Relaxed crystal structures

Mg2In2Se5 (C2), relaxed in r2SCAN+rVV10:
{"group": "C2", "cell": {"a": 13.084, "b": 5.809, "c": 9.329, "beta": 135.02}, "sites": [["Mg", "4c", 0.2086, 0, 0.8133], ["In", "4c", 0.4, -0.0287, 0.6091], ["Se", "2b", 0, 0.7439, 0.5], ["Se", "4c", 0.0981, 0.2192, 0.9116], ["Se", "4c", 0.1838, 0.7592, 0.2773]]}

Mg2In2Se5 (Imm2), relaxed in r2SCAN+rVV10:
{"group": "Imm2", "cell": {"a": 4.117, "b": 20.658, "c": 5.939}, "sites": [["Mg", "4d", 0, 0.1968, 0], ["In", "4d", 0, 0.4085, 0.0044], ["Se", "2b", 0, 0.5, 0.7226], ["Se", "4d", 0, 0.3001, 0.7585], ["Se", "4d", 0, 0.0926, 0.7754]]}

Mg2In2Se5 (P1), relaxed in r2SCAN+rVV10:
{"group": "P1", "cell": {"a": 7.171, "b": 5.82, "c": 7.175, "alpha": 66.01, "beta": 80.43, "gamma": 65.98}, "sites": [["Mg", "1a", 0.607, 0.805, 0.811], ["Mg", "1a", 0.1899, 0.583, 0.6094], ["In", "1a", 0.3976, 0.2112, 0.1853], ["In", "1a", 0.8142, 0.3701, 0.401], ["Se", "1a", 0.2814, 0.1291, 0.908], ["Se", "1a", 0.7256, 0.319, 0.0879], ["Se", "1a", 0.0925, 0.5797, 0.2806], ["Se", "1a", 0.9133, 0.9427, 0.7241], ["Se", "1a", 0.5002, 0.7418, 0.5062]]}

MgInSe2 (I-4), relaxed in r2SCAN+rVV10:
{"group": "I-4", "cell": {"a": 6.195, "c": 12.52}, "sites": [["In", "2a", 0, 0, 0], ["Mg", "2b", 0, 0, 0.5], ["Mg", "2c", 0, 0.5, 0.25], ["In", "2d", 0, 0.5, 0.75], ["Se", "8g", 0.2198, 0.282, 0.1119]]}

InSe (I-42d), relaxed in r2SCAN+rVV10:
{"group": "I-42d", "cell": {"a": 7.503, "c": 8.417}, "sites": [["In", "4a", 0, 0, 0], ["In", "4b", 0, 0, 0.5], ["Se", "8d", 0.195, 0.25, 0.125]]}

Mg2In2Se5 (C2), relaxed in r2SCAN:
{"group": "C2", "cell": {"a": 13.139, "b": 5.865, "c": 9.406, "beta": 135.03}, "sites": [["Mg", "4c", 0.2078, 0, 0.8125], ["In", "4c", 0.3998, -0.0274, 0.6075], ["Se", "2b", 0, 0.7443, 0.5], ["Se", "4c", 0.0989, 0.2253, 0.909], ["Se", "4c", 0.1862, 0.7548, 0.2813]]}
